Relaxed structures: P63/mmc Pm(0001) on Pnnm RuAs2(001)

6 cells of Pm(0001) on 2 of RuAs2(001), with [1-100] along [010]; the film is strained by −1.1% and −2.3% in the plane and +2.5% along its normal. The learned potential PET-MAD placed the film on the substrate, for up to three pairs of terminations. DFT then relaxed up to 6 Å on each side of the interface, with the rest of the substrate held and the rest of the film rigid, and the same atoms of each slab alone.

The interface (As60Pm24Ru30), relaxed in r2SCAN+rVV10:
114
Lattice="0 6.1928 0 -10.8549 0 0 0 0 46.08" pbc="T T F"
As -9.965 2.238 6.902
As -4.538 2.238 6.902
As -6.307 3.947 6.906
As -0.879 3.947 6.906
Ru -5.428 6.192 7.018
Ru -0.001 6.192 7.018
As -7.21 0.828 8.319
As -1.783 0.828 8.319
As -9.063 5.37 8.315
As -3.636 5.37 8.315
Ru -8.139 3.097 8.366
Ru -2.711 3.097 8.366
As -9.932 2.262 9.841
As -4.505 2.262 9.841
As -6.345 3.929 9.844
As -0.918 3.929 9.844
Ru -10.853 0 9.861
Ru -5.425 0 9.861
As -7.209 0.828 11.332
As -1.782 0.828 11.332
Ru -8.141 3.097 11.329
Ru -2.713 3.097 11.329
As -9.067 5.369 11.331
As -3.64 5.369 11.331
Ru -5.427 0 12.829
Ru 0 0 12.829
As -9.93 2.269 12.829
As -4.502 2.269 12.829
As -6.353 3.923 12.829
As -0.925 3.923 12.829
As -7.216 0.827 14.325
As -1.789 0.827 14.325
Ru -8.141 3.096 14.325
Ru -2.714 3.096 14.325
As -9.066 5.366 14.325
As -3.639 5.366 14.325
Ru -5.427 0 15.82
Ru 0 0 15.82
As -9.93 2.269 15.82
As -4.502 2.269 15.82
As -6.353 3.923 15.82
As -0.925 3.923 15.82
As -7.216 0.827 17.316
As -1.789 0.827 17.316
Ru -8.141 3.096 17.316
Ru -2.714 3.096 17.316
As -9.066 5.366 17.316
As -3.639 5.366 17.316
Ru -5.427 0 18.812
Ru 0 0 18.812
As -9.93 2.269 18.812
As -4.502 2.269 18.812
As -6.353 3.923 18.812
As -0.925 3.923 18.812
As -7.216 0.827 20.308
As -1.789 0.827 20.308
Ru -8.141 3.096 20.308
Ru -2.714 3.096 20.308
As -9.066 5.366 20.308
As -3.639 5.366 20.308
Ru -5.427 0 21.804
Ru 0 0 21.804
As -9.93 2.269 21.804
As -4.502 2.269 21.804
As -6.353 3.923 21.804
As -0.925 3.923 21.804
As -7.216 0.829 23.283
As -1.789 0.83 23.297
Ru -8.138 3.098 23.299
Ru -2.719 3.098 23.296
As -9.062 5.368 23.297
As -3.638 5.368 23.281
Ru 0 0.001 24.748
Ru -5.427 0.003 24.774
As -9.912 2.272 24.794
As -4.508 2.276 24.815
As -6.352 3.922 24.819
As -0.936 3.922 24.783
As -7.138 0.839 26.299
As -1.807 0.771 26.309
Ru -8.106 3.114 26.297
Ru -2.744 3.08 26.279
As -9.043 5.421 26.306
As -3.714 5.356 26.291
As -0.905 3.94 27.723
Ru -10.851 6.189 27.712
As -9.914 2.226 27.779
Ru -5.425 0.001 27.866
As -4.099 2.035 28.071
As -6.746 4.169 28.078
Pm -7.567 1.561 29.222
Pm -3.207 4.638 29.185
Pm -1.217 1.676 29.623
Pm -9.666 4.558 29.632
Pm -4.495 1.46 30.743
Pm -6.247 4.664 30.757
Pm -9.789 2.533 32.826
Pm -0.92 5.645 32.83
Pm -6.39 2.332 33.211
Pm -2.518 2.571 33.153
Pm -8.214 5.641 33.181
Pm -4.352 5.447 33.255
Pm -8.064 1.418 36.034
Pm -4.446 1.418 36.034
Pm -0.828 1.418 36.034
Pm -9.874 4.514 36.034
Pm -6.255 4.514 36.034
Pm -2.637 4.514 36.034
Pm -9.875 0.386 39.017
Pm -6.257 0.386 39.017
Pm -2.638 0.386 39.017
Pm -8.066 3.483 39.017
Pm -4.447 3.483 39.017
Pm -0.829 3.483 39.017

The strained slab of P63/mmc Pm(0001) alone (Pm24), relaxed in r2SCAN+rVV10:
24
Lattice="0 6.1928 0 -10.8549 0 0 0 0 23.04" pbc="T T F"
Pm -8.179 1.402 7.423
Pm -4.554 1.401 7.4
Pm -9.97 4.473 7.41
Pm -6.368 4.512 7.441
Pm -2.764 4.468 7.44
Pm -0.941 1.394 7.508
Pm -6.364 2.465 10.241
Pm -9.964 2.478 10.269
Pm -2.768 2.467 10.277
Pm -0.939 5.532 10.255
Pm -8.192 5.566 10.251
Pm -4.551 5.57 10.255
Pm -8.164 1.477 13.304
Pm -4.545 1.477 13.304
Pm -0.927 1.477 13.304
Pm -9.973 4.573 13.304
Pm -6.354 4.573 13.304
Pm -2.736 4.573 13.304
Pm -9.974 0.445 16.286
Pm -6.356 0.445 16.286
Pm -2.737 0.445 16.286
Pm -8.165 3.542 16.286
Pm -4.546 3.542 16.286
Pm -0.928 3.542 16.286
